Relaxed structures from a DFT study of the etch step (*C)2SiF2 + HF(g) + H2O(g) → (*C)SiF3 + *CH + H2O(g) (HF breaking the Si-C back bond, with H2O as the proton's relay; once the site has reacted with 1 HF) on 4H-SiC(0001), with one H on each top Si atom

They can include metastable forms, forms that only their symmetry keeps from distorting, and reference structures, such as a clean host or a free molecule. Many lattices were held, and may come from another functional. Learned potentials proposed many of the starting structures, and made any amorphous part.

A slab (48 C, 1 F, 23 H and 48 Si atoms), relaxed in r2SCAN+rVV10 with the first 36 atoms held:
120
Lattice="10.6518 0 0 -5.3259 9.2248 0 0 0 25" pbc="T T F"
H 0 0 6
H 5.326 0 6
H 2.663 1.537 6
H 7.989 1.537 6
H 0 3.075 6
H 5.326 3.075 6
H -2.663 4.612 6
H 2.663 4.612 6
H 0 6.15 6
H 5.326 6.15 6
H -2.663 7.687 6
H 2.663 7.687 6
C 0 0 7.098
C 5.326 0 7.098
C 2.663 1.537 7.098
C 7.989 1.537 7.098
C 0 3.075 7.098
C 5.326 3.075 7.098
C -2.663 4.612 7.098
C 2.663 4.612 7.098
C 0 6.15 7.098
C 5.326 6.15 7.098
C -2.663 7.687 7.098
C 2.663 7.687 7.098
Si 3.551 0 7.729
Si 8.877 0 7.729
Si 0.888 1.537 7.729
Si 6.214 1.537 7.729
Si -1.775 3.075 7.729
Si 3.551 3.075 7.729
Si 0.888 4.612 7.729
Si 6.213 4.612 7.729
Si -1.775 6.15 7.729
Si 3.551 6.15 7.729
Si -4.438 7.687 7.729
Si 0.888 7.687 7.729
C 3.551 0 9.617
C 8.877 0 9.617
C 0.888 1.538 9.617
C 6.213 1.537 9.617
C -1.775 3.075 9.617
C 3.551 3.075 9.617
C 0.888 4.612 9.617
C 6.213 4.612 9.617
C -1.775 6.15 9.617
C 3.551 6.15 9.617
C -4.438 7.688 9.617
C 0.888 7.687 9.617
Si 0 0 10.247
Si 5.326 0 10.247
Si 2.663 1.537 10.247
Si 7.989 1.537 10.247
Si 0 3.075 10.247
Si 5.326 3.075 10.247
Si -2.663 4.612 10.247
Si 2.663 4.612 10.247
Si 0 6.15 10.247
Si 5.326 6.15 10.247
Si -2.663 7.687 10.247
Si 2.663 7.687 10.247
C 0 0.001 12.13
C 5.326 -0.001 12.131
C 2.663 1.537 12.131
C 7.989 1.537 12.131
C 0 3.075 12.131
C 5.326 3.074 12.131
C -2.663 4.612 12.132
C 2.664 4.612 12.13
C 0 6.15 12.131
C 5.326 6.15 12.131
C -2.663 7.688 12.131
C 2.663 7.687 12.13
Si 1.775 0.001 12.766
Si 7.101 0 12.766
Si -0.887 1.537 12.767
Si 4.438 1.536 12.766
Si 1.776 3.075 12.765
Si 7.1 3.073 12.764
Si -0.886 4.612 12.765
Si 4.438 4.612 12.767
Si 1.776 6.15 12.766
Si -3.551 6.152 12.764
Si -0.888 7.687 12.767
Si 4.438 7.688 12.766
C 1.775 -0.001 14.657
C 7.102 0.001 14.657
C -0.887 1.537 14.659
C 4.439 1.538 14.657
C 1.775 3.075 14.657
C 7.103 3.078 14.661
C -0.891 4.612 14.661
C 4.438 4.612 14.659
C -3.549 6.147 14.66
C 1.775 6.15 14.657
C -0.887 7.688 14.659
C 4.439 7.687 14.657
Si -2.663 4.613 15.235
Si 0.001 -0.001 15.277
Si 5.327 0.001 15.277
Si 2.663 1.538 15.275
Si 7.991 1.535 15.279
Si 0.001 3.072 15.279
Si 5.323 3.075 15.279
Si 2.662 4.612 15.276
Si 5.324 6.15 15.279
Si 0.001 6.152 15.279
Si -2.661 7.689 15.279
Si 2.663 7.687 15.274
H 5.327 0.002 16.766
H 2.663 1.537 16.764
H 7.987 1.527 16.767
H 0.01 3.071 16.767
H 5.318 3.069 16.767
F -2.663 4.613 16.841
H 2.661 4.612 16.766
H 0.01 6.154 16.767
H 5.318 6.156 16.766
H -2.664 7.698 16.767
H 2.663 7.687 16.764
H -5.325 9.223 16.766

A slab (48 C, 3 F, 27 H, 1 O and 48 Si atoms), relaxed in r2SCAN+rVV10 with the first 36 atoms held:
127
Lattice="10.6518 0 0 -5.3259 9.2248 0 0 0 27.5" pbc="T T F"
H 0 0 6
H 5.326 0 6
H 2.663 1.537 6
H 7.989 1.537 6
H 0 3.075 6
H 5.326 3.075 6
H -2.663 4.612 6
H 2.663 4.612 6
H 0 6.15 6
H 5.326 6.15 6
H -2.663 7.687 6
H 2.663 7.687 6
C 0 0 7.098
C 5.326 0 7.098
C 2.663 1.537 7.098
C 7.989 1.537 7.098
C 0 3.075 7.098
C 5.326 3.075 7.098
C -2.663 4.612 7.098
C 2.663 4.612 7.098
C 0 6.15 7.098
C 5.326 6.15 7.098
C -2.663 7.687 7.098
C 2.663 7.687 7.098
Si 3.551 0 7.729
Si 8.877 0 7.729
Si 0.888 1.537 7.729
Si 6.214 1.537 7.729
Si -1.775 3.075 7.729
Si 3.551 3.075 7.729
Si 0.888 4.612 7.729
Si 6.213 4.612 7.729
Si -1.775 6.15 7.729
Si 3.551 6.15 7.729
Si -4.438 7.687 7.729
Si 0.888 7.687 7.729
C 8.872 0.011 9.615
C 0.89 1.539 9.6
C 6.21 1.538 9.621
C -1.778 3.079 9.625
C 3.558 3.074 9.615
C 0.89 4.616 9.606
C 6.219 4.612 9.63
C -1.782 6.14 9.629
C 3.559 6.152 9.612
C -4.439 7.688 9.615
C 0.887 7.689 9.602
C -1.78 9.213 9.615
Si -0.001 0.006 10.229
Si 2.664 1.534 10.229
Si 0.007 3.074 10.227
Si 2.666 4.615 10.231
Si 0 6.155 10.233
Si 2.663 7.69 10.227
Si -0.006 9.218 10.238
Si 7.981 1.549 10.256
Si 5.333 3.077 10.259
Si 7.984 4.605 10.289
Si 5.335 6.152 10.257
Si -2.67 7.673 10.264
C -0.002 0.012 12.098
C 2.662 1.531 12.096
C 0.018 3.071 12.094
C 2.664 4.617 12.101
C 0.006 6.164 12.101
C 5.339 6.154 12.142
C 2.663 7.694 12.094
C -0.008 9.215 12.113
C 7.979 1.55 12.162
C 5.33 3.081 12.161
C 7.998 4.593 12.23
C -2.676 7.663 12.157
Si -0.875 1.549 12.74
Si 4.425 1.524 12.735
Si 1.79 3.072 12.731
Si -0.825 4.614 12.737
Si 1.779 6.16 12.728
Si 4.434 7.705 12.729
Si -3.557 9.222 12.74
Si 1.766 9.217 12.738
Si 4.424 4.635 12.756
Si -0.898 7.683 12.777
Si 7.083 3.061 12.852
Si 7.096 6.13 12.882
C 1.757 0.007 14.603
C 7.083 0.006 14.609
C 4.403 1.519 14.601
C -0.855 1.567 14.624
C 1.805 3.075 14.607
C -0.694 4.621 14.607
C 4.382 4.674 14.635
C 1.778 6.18 14.597
C 4.407 7.746 14.592
H -1.776 4.59 14.731
C -0.907 7.694 14.675
C 7.044 6.146 14.81
C 7.004 3.127 14.9
Si 0.011 0.003 15.235
Si 2.641 1.522 15.231
Si 2.617 4.644 15.239
Si 2.653 7.699 15.228
Si 5.312 0.017 15.263
Si 8.102 1.4 15.294
Si 0.07 3.064 15.286
Si 5.09 3.104 15.272
Si 0.043 6.198 15.295
Si 5.233 6.229 15.293
Si -2.69 7.719 15.33
H 6.793 2.465 15.804
Si 7.621 4.705 16.08
H 5.344 0.063 16.747
H 8.118 1.185 16.75
H 2.644 1.524 16.718
H 4.884 2.982 16.726
H 2.593 4.64 16.727
H 4.989 6.381 16.742
H 2.654 7.7 16.715
H -5.323 9.221 16.722
H 0.208 3.008 16.755
H 0.235 6.209 16.76
H -2.725 8.031 16.775
F 8.542 3.535 16.857
F -2.084 5.809 16.863
F 6.409 4.665 17.149
H 7.4 2.605 18.399
O 6.637 2.026 18.512
H 5.959 2.611 18.868

A slab (48 C, 3 F, 27 H, 1 O and 48 Si atoms), relaxed in r2SCAN+rVV10 with the first 36 atoms held:
127
Lattice="10.6518 0 0 -5.3259 9.2248 0 0 0 27.5" pbc="T T F"
H 0 0 6
H 5.326 0 6
H 2.663 1.537 6
H 7.989 1.537 6
H 0 3.075 6
H 5.326 3.075 6
H -2.663 4.612 6
H 2.663 4.612 6
H 0 6.15 6
H 5.326 6.15 6
H -2.663 7.687 6
H 2.663 7.687 6
C 0 0 7.098
C 5.326 0 7.098
C 2.663 1.537 7.098
C 7.989 1.537 7.098
C 0 3.075 7.098
C 5.326 3.075 7.098
C -2.663 4.612 7.098
C 2.663 4.612 7.098
C 0 6.15 7.098
C 5.326 6.15 7.098
C -2.663 7.687 7.098
C 2.663 7.687 7.098
Si 3.551 0 7.729
Si 8.877 0 7.729
Si 0.888 1.537 7.729
Si 6.214 1.537 7.729
Si -1.775 3.075 7.729
Si 3.551 3.075 7.729
Si 0.888 4.612 7.729
Si 6.213 4.612 7.729
Si -1.775 6.15 7.729
Si 3.551 6.15 7.729
Si -4.438 7.687 7.729
Si 0.888 7.687 7.729
C 8.871 0.011 9.615
C 0.89 1.539 9.6
C 6.21 1.538 9.622
C -1.778 3.079 9.626
C 3.558 3.074 9.615
C 0.889 4.615 9.606
C 6.219 4.612 9.63
C -1.782 6.139 9.629
C 3.558 6.152 9.612
C -4.439 7.688 9.615
C 0.887 7.688 9.602
C -1.781 9.213 9.616
Si -0.001 0.006 10.229
Si 2.663 1.534 10.229
Si 0.006 3.074 10.227
Si 2.666 4.615 10.23
Si 0 6.155 10.233
Si 2.663 7.69 10.227
Si -0.006 9.217 10.238
Si 7.981 1.549 10.256
Si 5.333 3.077 10.259
Si 7.984 4.605 10.29
Si 5.335 6.152 10.256
Si -2.67 7.673 10.264
C -0.002 0.012 12.097
C 2.662 1.531 12.095
C 0.017 3.071 12.094
C 2.663 4.617 12.1
C 0.005 6.164 12.101
C 5.339 6.155 12.142
C 2.662 7.694 12.093
C -0.008 9.215 12.113
C 7.979 1.55 12.162
C 5.33 3.08 12.162
C 7.997 4.592 12.231
C -2.676 7.662 12.157
Si -0.875 1.549 12.74
Si 4.425 1.524 12.735
Si 1.79 3.072 12.73
Si -0.825 4.613 12.737
Si 1.779 6.161 12.728
Si 4.434 7.705 12.728
Si -3.557 9.222 12.74
Si 1.765 9.217 12.738
Si 4.423 4.635 12.755
Si -0.898 7.683 12.777
Si 7.083 3.06 12.851
Si 7.095 6.13 12.882
C 1.757 0.008 14.602
C 7.082 0.006 14.609
C 4.403 1.52 14.6
C -0.855 1.567 14.624
C 1.805 3.076 14.607
C -0.694 4.621 14.607
C 4.381 4.675 14.634
C 1.776 6.181 14.597
C 4.406 7.746 14.591
H -1.776 4.587 14.731
C -0.908 7.694 14.676
C 7.043 6.146 14.81
C 7.002 3.128 14.903
Si 0.011 0.004 15.234
Si 2.64 1.522 15.229
Si 2.616 4.645 15.238
Si 2.651 7.701 15.228
Si 5.311 0.017 15.263
Si 8.102 1.4 15.295
Si 0.07 3.064 15.285
Si 5.09 3.105 15.272
Si 0.042 6.198 15.296
Si 5.232 6.23 15.292
Si -2.692 7.719 15.331
H 6.802 2.47 15.813
Si 7.62 4.705 16.079
H 5.343 0.064 16.747
H 8.123 1.185 16.75
H 2.642 1.523 16.717
H 4.877 2.987 16.725
H 2.592 4.644 16.725
H 4.988 6.382 16.741
H 2.651 7.703 16.714
H -5.322 9.222 16.721
H 0.209 3.007 16.755
H 0.236 6.211 16.76
H -2.728 8.03 16.776
F 8.541 3.537 16.859
F -2.08 5.81 16.856
F 6.41 4.668 17.149
H 7.361 2.656 18.374
O 6.642 2.019 18.47
H 5.931 2.532 18.868

A slab (48 C, 3 F, 27 H, 1 O and 48 Si atoms), relaxed in r2SCAN+rVV10 with the first 36 atoms held:
127
Lattice="10.6518 0 0 -5.3259 9.2248 0 0 0 27.5" pbc="T T F"
H 0 0 6
H 5.326 0 6
H 2.663 1.537 6
H 7.989 1.537 6
H 0 3.075 6
H 5.326 3.075 6
H -2.663 4.612 6
H 2.663 4.612 6
H 0 6.15 6
H 5.326 6.15 6
H -2.663 7.687 6
H 2.663 7.687 6
C 0 0 7.098
C 5.326 0 7.098
C 2.663 1.537 7.098
C 7.989 1.537 7.098
C 0 3.075 7.098
C 5.326 3.075 7.098
C -2.663 4.612 7.098
C 2.663 4.612 7.098
C 0 6.15 7.098
C 5.326 6.15 7.098
C -2.663 7.687 7.098
C 2.663 7.687 7.098
Si 3.551 0 7.729
Si 8.877 0 7.729
Si 0.888 1.537 7.729
Si 6.214 1.537 7.729
Si -1.775 3.075 7.729
Si 3.551 3.075 7.729
Si 0.888 4.612 7.729
Si 6.213 4.612 7.729
Si -1.775 6.15 7.729
Si 3.551 6.15 7.729
Si -4.438 7.687 7.729
Si 0.888 7.687 7.729
C 8.876 0.004 9.606
C 0.884 1.54 9.606
C 6.211 1.537 9.609
C -1.78 3.083 9.625
C 3.55 3.073 9.605
C 0.89 4.614 9.608
C 6.218 4.614 9.628
C -1.779 6.147 9.627
C 3.564 6.15 9.623
C -4.438 7.687 9.624
C 0.89 7.687 9.604
C -1.782 9.213 9.622
Si -0.004 0.006 10.237
Si 2.659 1.537 10.23
Si 7.986 1.538 10.238
Si 0 3.077 10.238
Si 5.323 3.073 10.237
Si 2.667 4.611 10.233
Si 0.003 6.152 10.236
Si 2.666 7.691 10.23
Si -0.001 9.221 10.233
Si -2.666 4.618 10.28
Si 5.343 6.151 10.271
Si -2.672 7.673 10.27
C -0.006 0.011 12.112
C 2.654 1.537 12.099
C 7.984 1.536 12.113
C 0.004 3.078 12.111
C 5.317 3.071 12.108
C 2.667 4.612 12.105
C 0.009 6.155 12.106
C 2.668 7.695 12.099
C -0.002 9.22 12.104
C -2.66 4.607 12.208
C 5.351 6.151 12.187
C -2.677 7.666 12.186
Si 1.762 0.015 12.747
Si 7.097 0.001 12.743
Si 4.425 1.528 12.728
Si 1.776 3.078 12.741
Si 1.79 6.158 12.727
Si 4.431 7.707 12.748
Si -0.895 1.55 12.754
Si 7.08 3.048 12.77
Si -0.853 4.618 12.767
Si 4.433 4.604 12.755
Si -0.878 7.687 12.755
Si -3.535 6.122 12.902
C 7.082 0.008 14.626
C 1.742 0.065 14.619
C 4.394 1.516 14.596
C -0.904 1.567 14.642
C 6.998 2.964 14.642
C 1.778 3.095 14.627
C -0.74 4.647 14.638
C 4.424 4.613 14.631
C 1.815 6.179 14.595
C -0.882 7.698 14.63
C 4.398 7.749 14.62
H 7.463 3.877 14.995
H -1.764 4.701 14.989
C 7.036 6.259 15.024
Si 5.317 0.021 15.249
Si 2.648 1.57 15.241
Si 2.646 4.633 15.24
Si 2.64 7.719 15.245
Si -0.019 0.033 15.257
Si 7.976 1.519 15.28
Si 5.239 3.033 15.259
Si 0.02 3.078 15.275
Si 0.078 6.203 15.262
Si 5.162 6.206 15.28
Si -2.628 7.856 15.279
H -0.002 0.008 16.746
H 5.316 0.038 16.733
H 2.657 1.562 16.728
H 5.05 2.923 16.72
H 2.624 4.647 16.727
H 4.885 6.161 16.739
H 0.271 6.302 16.723
H 2.642 7.708 16.732
H -2.451 8.076 16.737
H 8.006 1.492 16.763
H 0.032 3.048 16.763
Si -3.281 5.691 16.782
F 6.77 4.288 17.221
F -1.769 5.501 17.199
F -3.849 6.673 17.885
H 6.466 2.519 18.592
O 6.428 1.599 18.874
H 5.981 1.622 19.725

A slab (48 C, 3 F, 27 H, 1 O and 48 Si atoms), relaxed in r2SCAN+rVV10 with the first 36 atoms held:
127
Lattice="10.6518 0 0 -5.3259 9.2248 0 0 0 27.5" pbc="T T F"
H 0 0 6
H 5.326 0 6
H 2.663 1.537 6
H 7.989 1.537 6
H 0 3.075 6
H 5.326 3.075 6
H -2.663 4.612 6
H 2.663 4.612 6
H 0 6.15 6
H 5.326 6.15 6
H -2.663 7.687 6
H 2.663 7.687 6
C 0 0 7.098
C 5.326 0 7.098
C 2.663 1.537 7.098
C 7.989 1.537 7.098
C 0 3.075 7.098
C 5.326 3.075 7.098
C -2.663 4.612 7.098
C 2.663 4.612 7.098
C 0 6.15 7.098
C 5.326 6.15 7.098
C -2.663 7.687 7.098
C 2.663 7.687 7.098
Si 3.551 0 7.729
Si 8.877 0 7.729
Si 0.888 1.537 7.729
Si 6.214 1.537 7.729
Si -1.775 3.075 7.729
Si 3.551 3.075 7.729
Si 0.888 4.612 7.729
Si 6.213 4.612 7.729
Si -1.775 6.15 7.729
Si 3.551 6.15 7.729
Si -4.438 7.687 7.729
Si 0.888 7.687 7.729
C 8.873 0.01 9.618
C 0.891 1.533 9.599
C 6.21 1.539 9.62
C -1.778 3.078 9.621
C 3.555 3.073 9.619
C 0.891 4.612 9.608
C 6.217 4.613 9.626
C -1.778 6.146 9.621
C 3.555 6.152 9.619
C 0.891 7.692 9.599
C 6.21 7.686 9.619
C -1.779 9.215 9.618
Si -0.001 0.005 10.237
Si 2.661 1.532 10.234
Si 0.006 3.066 10.222
Si 2.666 4.613 10.24
Si 0.007 6.159 10.222
Si 2.661 7.694 10.235
Si -0.002 9.22 10.238
Si 7.98 1.548 10.259
Si 5.331 3.077 10.26
Si 7.987 4.612 10.269
Si 5.33 6.148 10.259
Si -2.671 7.676 10.258
C -0.004 0.01 12.113
C 2.659 1.525 12.107
C 0.017 3.056 12.086
C 2.663 4.613 12.119
C 0.017 6.169 12.086
C 2.658 7.699 12.108
C -0.005 9.214 12.113
C 7.973 1.557 12.156
C 5.331 3.078 12.155
C -2.644 4.612 12.182
C 5.331 6.147 12.154
C -2.679 7.667 12.156
Si 4.428 1.52 12.735
Si 1.783 3.065 12.74
Si -0.817 4.612 12.687
Si 1.782 6.161 12.742
Si 4.427 7.704 12.735
Si 7.09 0.007 12.763
Si 9.757 1.545 12.756
Si 7.098 3.097 12.843
Si 4.427 4.613 12.779
Si 7.098 6.128 12.841
Si -0.895 7.679 12.757
Si -3.561 9.219 12.759
C -0.682 4.611 14.533
C 4.39 1.484 14.596
C 9.737 1.557 14.645
C 1.788 3.055 14.626
C 1.787 6.172 14.628
C -0.917 7.666 14.645
C 4.389 7.741 14.596
C -3.583 9.211 14.649
C 7.068 0.016 14.651
H -1.753 4.607 14.669
C 4.403 4.613 14.678
C 7.027 3.083 14.8
C 7.026 6.143 14.798
Si 2.643 1.512 15.247
Si 10.619 0.012 15.255
Si 7.972 1.531 15.325
Si 5.188 2.999 15.288
Si 0.033 3.054 15.254
Si 2.626 4.613 15.26
Si 0.031 6.17 15.256
Si 5.187 6.227 15.29
Si -2.681 7.694 15.315
Si 2.64 7.716 15.253
Si -0.034 9.211 15.266
Si 7.406 4.614 15.798
H 5.266 0.005 16.748
H 2.666 1.524 16.737
H 4.99 2.827 16.744
H 0.059 3.062 16.737
H 2.589 4.608 16.749
H 0.057 6.163 16.739
H 4.997 6.398 16.746
H 2.665 7.707 16.74
H 5.279 9.212 16.743
H 8.034 1.462 16.806
F -2.001 4.618 16.806
H -2.633 7.767 16.8
F 6.358 4.62 17.044
F 6.391 0.984 18.75
H 5.835 3.891 18.754
H 6.085 1.835 19.065
O 5.584 3.296 19.473
H 4.625 3.353 19.53

A slab (48 C, 3 F, 27 H, 1 O and 48 Si atoms), relaxed in r2SCAN+rVV10 with the first 36 atoms held:
127
Lattice="10.6518 0 0 -5.3259 9.2248 0 0 0 27.5" pbc="T T F"
H 0 0 6
H 5.326 0 6
H 2.663 1.537 6
H 7.989 1.537 6
H 0 3.075 6
H 5.326 3.075 6
H -2.663 4.612 6
H 2.663 4.612 6
H 0 6.15 6
H 5.326 6.15 6
H -2.663 7.687 6
H 2.663 7.687 6
C 0 0 7.098
C 5.326 0 7.098
C 2.663 1.537 7.098
C 7.989 1.537 7.098
C 0 3.075 7.098
C 5.326 3.075 7.098
C -2.663 4.612 7.098
C 2.663 4.612 7.098
C 0 6.15 7.098
C 5.326 6.15 7.098
C -2.663 7.687 7.098
C 2.663 7.687 7.098
Si 3.551 0 7.729
Si 8.877 0 7.729
Si 0.888 1.537 7.729
Si 6.214 1.537 7.729
Si -1.775 3.075 7.729
Si 3.551 3.075 7.729
Si 0.888 4.612 7.729
Si 6.213 4.612 7.729
Si -1.775 6.15 7.729
Si 3.551 6.15 7.729
Si -4.438 7.687 7.729
Si 0.888 7.687 7.729
C 8.873 0.01 9.618
C 0.89 1.533 9.6
C 6.21 1.539 9.62
C -1.778 3.078 9.621
C 3.555 3.073 9.618
C 0.89 4.612 9.608
C 6.216 4.613 9.626
C -1.778 6.147 9.621
C 3.555 6.151 9.618
C 0.891 7.692 9.599
C 6.21 7.686 9.62
C -1.78 9.214 9.618
Si -0.002 0.005 10.238
Si 2.661 1.531 10.234
Si 0.006 3.066 10.223
Si 2.665 4.612 10.24
Si 0.006 6.159 10.222
Si 2.661 7.693 10.234
Si -0.002 9.22 10.237
Si 7.981 1.548 10.259
Si 5.33 3.077 10.259
Si 7.987 4.612 10.268
Si 5.33 6.148 10.26
Si -2.672 7.677 10.259
C -0.005 0.011 12.114
C 2.658 1.525 12.107
C 0.016 3.056 12.087
C 2.663 4.612 12.119
C 0.016 6.169 12.086
C 2.659 7.699 12.106
C -0.005 9.214 12.112
C 7.973 1.557 12.156
C 5.33 3.078 12.154
C -2.644 4.613 12.181
C 5.33 6.147 12.156
C -2.68 7.668 12.156
Si 4.427 1.521 12.734
Si 1.782 3.064 12.741
Si -0.817 4.612 12.688
Si 1.782 6.16 12.74
Si 4.428 7.704 12.737
Si 7.091 0.006 12.757
Si 9.756 1.546 12.762
Si 7.098 3.097 12.839
Si 4.426 4.612 12.78
Si 7.098 6.128 12.84
Si -0.896 7.679 12.756
Si -3.562 9.219 12.761
C -0.682 4.612 14.532
C 7.068 0.014 14.643
C 4.389 1.485 14.597
C 1.787 3.054 14.625
C 1.787 6.171 14.626
C -0.917 7.669 14.648
C 4.39 7.74 14.598
C -3.585 9.211 14.648
C 9.735 1.558 14.653
H -1.754 4.611 14.667
C 4.402 4.612 14.68
C 7.026 3.083 14.793
C 7.026 6.143 14.798
Si 2.639 1.512 15.25
Si 2.641 7.714 15.25
Si 10.618 0.012 15.267
Si 7.967 1.53 15.317
Si 5.189 3 15.288
Si 0.034 3.057 15.267
Si 2.624 4.611 15.262
Si 0.032 6.17 15.253
Si 5.186 6.225 15.293
Si -2.683 7.696 15.315
Si -0.031 9.214 15.252
Si 7.407 4.612 15.791
H 5.286 0.016 16.741
H 2.664 1.52 16.738
H 5.008 2.824 16.746
H 0.064 3.075 16.745
H 2.584 4.613 16.749
H 0.059 6.164 16.735
H 2.659 7.709 16.738
H 7.992 1.449 16.798
F -1.999 4.599 16.806
H 5.003 6.392 16.75
H -2.634 7.768 16.8
H 5.284 9.207 16.753
F 6.369 4.607 17.047
H 7.153 3.707 18.636
F -1.017 1.814 18.732
H 8.855 2.319 18.95
O 7.5 3.113 19.315
H 6.765 2.542 19.56

A slab (48 C, 3 F, 27 H, 1 O and 48 Si atoms), relaxed in r2SCAN+rVV10 with the first 36 atoms held:
127
Lattice="10.6518 0 0 -5.3259 9.2248 0 0 0 27.5" pbc="T T F"
H 0 0 6
H 5.326 0 6
H 2.663 1.537 6
H 7.989 1.537 6
H 0 3.075 6
H 5.326 3.075 6
H -2.663 4.612 6
H 2.663 4.612 6
H 0 6.15 6
H 5.326 6.15 6
H -2.663 7.687 6
H 2.663 7.687 6
C 0 0 7.098
C 5.326 0 7.098
C 2.663 1.537 7.098
C 7.989 1.537 7.098
C 0 3.075 7.098
C 5.326 3.075 7.098
C -2.663 4.612 7.098
C 2.663 4.612 7.098
C 0 6.15 7.098
C 5.326 6.15 7.098
C -2.663 7.687 7.098
C 2.663 7.687 7.098
Si 3.551 0 7.729
Si 8.877 0 7.729
Si 0.888 1.537 7.729
Si 6.214 1.537 7.729
Si -1.775 3.075 7.729
Si 3.551 3.075 7.729
Si 0.888 4.612 7.729
Si 6.213 4.612 7.729
Si -1.775 6.15 7.729
Si 3.551 6.15 7.729
Si -4.438 7.687 7.729
Si 0.888 7.687 7.729
C 8.873 0.01 9.618
C 0.89 1.533 9.6
C 6.21 1.539 9.62
C -1.778 3.078 9.621
C 3.555 3.073 9.618
C 0.89 4.612 9.608
C 6.217 4.613 9.626
C -1.778 6.147 9.621
C 3.555 6.151 9.618
C 0.891 7.692 9.599
C 6.21 7.686 9.62
C -1.779 9.215 9.618
Si -0.001 0.005 10.239
Si 2.661 1.531 10.234
Si 0.006 3.066 10.224
Si 2.666 4.612 10.241
Si 0.007 6.159 10.223
Si 2.662 7.693 10.234
Si -0.002 9.22 10.237
Si 7.981 1.548 10.258
Si 5.33 3.077 10.259
Si 7.988 4.613 10.268
Si 5.33 6.148 10.26
Si -2.672 7.677 10.259
C -0.005 0.011 12.115
C 2.658 1.525 12.107
C 0.017 3.056 12.088
C 2.663 4.612 12.119
C 0.017 6.169 12.087
C 2.659 7.699 12.107
C -0.005 9.214 12.112
C 7.973 1.557 12.155
C 5.331 3.078 12.154
C -2.644 4.612 12.181
C 5.331 6.147 12.155
C -2.679 7.668 12.157
Si 4.427 1.521 12.734
Si 1.782 3.064 12.742
Si -0.817 4.612 12.689
Si 1.783 6.16 12.741
Si 4.428 7.704 12.737
Si 7.091 0.006 12.757
Si 9.757 1.546 12.761
Si 7.098 3.097 12.839
Si 4.426 4.612 12.78
Si 7.098 6.128 12.841
Si -0.896 7.679 12.757
Si -3.562 9.219 12.761
C -0.682 4.612 14.533
C 7.068 0.014 14.643
C 4.39 1.485 14.596
C 1.788 3.054 14.625
C 1.787 6.171 14.627
C -0.917 7.668 14.649
C 4.391 7.74 14.598
C 9.735 1.558 14.654
H -1.754 4.608 14.669
C 4.402 4.612 14.679
C -3.584 9.211 14.65
C 7.026 3.082 14.793
C 7.027 6.143 14.798
Si 2.641 1.513 15.25
Si 2.641 7.714 15.249
Si 10.618 0.012 15.268
Si 7.967 1.53 15.317
Si 5.189 3 15.287
Si 0.035 3.056 15.267
Si 2.625 4.611 15.264
Si 0.032 6.169 15.256
Si 5.187 6.225 15.294
Si -2.683 7.695 15.316
Si -0.031 9.214 15.251
Si 7.407 4.612 15.791
H 5.287 0.018 16.741
H 2.671 1.522 16.738
H 5.006 2.825 16.746
H 0.068 3.073 16.745
H 0.056 6.163 16.739
H 2.66 7.711 16.736
H 7.992 1.45 16.798
F -2 4.597 16.807
H 2.585 4.611 16.751
H 5.003 6.391 16.751
H -2.633 7.764 16.802
H 5.282 9.208 16.753
F 6.369 4.608 17.046
H 7.223 3.729 18.65
F 9.616 1.751 18.747
H 8.838 2.258 18.967
O 7.493 3.079 19.311
H 6.719 2.527 19.458
